Relaxed structures: Fm-3m Pt(110) on Pm-3m NbIr3(110)

2 cells of Pt(110) on 1 of NbIr3(110), with [001] along [001]; the film is strained by −1.2% and −1.2% in the plane and +2.2% along its normal. The learned potential PET-MAD placed the film on the substrate, for up to three pairs of terminations. DFT then relaxed up to 6 Å on each side of the interface, with the rest of the substrate held and the rest of the film rigid, and the same atoms of each slab alone.

The interface (Ir15Nb5Pt18), relaxed in r2SCAN+rVV10:
38
Lattice="3.8878 0 0 0 5.4981 0 0 0 38.4" pbc="T T F"
Ir 1.946 1.362 6.78
Ir 1.948 4.139 6.779
Nb 0.002 0.004 7.936
Ir 0.003 2.75 8.059
Ir 1.945 1.368 9.411
Ir 1.943 4.126 9.412
Nb 0.001 2.751 10.746
Ir 0 0.001 10.781
Ir 1.944 1.375 12.143
Ir 1.944 4.124 12.143
Nb 0 0 13.517
Ir 0 2.749 13.517
Ir 1.944 1.373 14.901
Ir 1.944 4.124 14.902
Ir 0 0 16.273
Nb 0 2.75 16.263
Ir 1.943 1.378 17.633
Ir 1.943 4.119 17.632
Nb 0 0.001 19.013
Ir 3.887 2.749 18.973
Pt 1.943 1.376 20.358
Pt 1.943 4.122 20.358
Pt 3.887 0 21.774
Pt 3.887 2.749 21.882
Pt 1.943 1.366 23.227
Pt 1.943 4.133 23.227
Pt 3.887 0.001 24.634
Pt 3.887 2.75 24.652
Pt 1.943 1.376 26.055
Pt 1.943 4.125 26.055
Pt 3.886 0.001 27.451
Pt 3.886 2.75 27.451
Pt 1.943 1.375 28.872
Pt 1.943 4.124 28.872
Pt 0.002 2.748 30.373
Pt 0.002 5.497 30.373
Pt 1.947 1.372 31.603
Pt 1.947 4.121 31.603

The strained slab of Fm-3m Pt(110) alone (Pt18), relaxed in r2SCAN+rVV10:
18
Lattice="3.8878 0 0 0 5.4981 0 0 0 25.6" pbc="T T F"
Pt 1.948 1.373 7.287
Pt 1.948 4.121 7.286
Pt 0.003 2.748 8.521
Pt 0.003 5.497 8.518
Pt 1.946 1.375 10.009
Pt 1.946 4.124 10.009
Pt 0.001 0.002 11.4
Pt 0.001 2.751 11.401
Pt 1.945 1.377 12.806
Pt 1.945 4.126 12.806
Pt 0.001 0.001 14.202
Pt 0.001 2.751 14.202
Pt 1.945 1.376 15.623
Pt 1.945 4.125 15.623
Pt 0.004 2.748 17.124
Pt 0.004 5.497 17.124
Pt 1.949 1.372 18.354
Pt 1.949 4.122 18.354

The interface (Ir15Nb5Pt18), relaxed in r2SCAN+rVV10:
38
Lattice="3.8878 0 0 0 5.4981 0 0 0 38.4" pbc="T T F"
Nb 0.002 2.751 6.792
Ir 0.001 5.492 6.806
Ir 1.944 1.382 7.955
Ir 1.944 4.11 7.953
Nb 0 0 9.407
Ir 3.886 2.746 9.387
Ir 1.944 1.375 10.779
Ir 1.945 4.119 10.781
Ir 0 0 12.157
Nb 0 2.749 12.157
Ir 1.944 1.375 13.531
Ir 1.944 4.124 13.531
Nb 0 0.001 14.932
Ir 0 2.749 14.886
Ir 1.944 1.376 16.266
Ir 1.944 4.124 16.266
Ir 0 0.001 17.643
Nb 0 2.751 17.671
Ir 1.944 1.373 18.978
Ir 1.944 4.127 18.978
Pt 0 2.75 20.357
Pt 0 0.001 20.453
Pt 1.944 1.385 21.809
Pt 1.944 4.116 21.809
Pt 0.001 0.001 23.241
Pt 0.001 2.75 23.224
Pt 1.944 1.38 24.633
Pt 1.944 4.121 24.633
Pt 0 0.002 26.052
Pt 0 2.751 26.052
Pt 1.944 1.376 27.448
Pt 1.944 4.125 27.448
Pt 0 0.001 28.869
Pt 0 2.75 28.869
Pt 1.947 1.373 30.37
Pt 1.947 4.122 30.37
Pt 0.004 2.747 31.6
Pt 0.004 5.496 31.6
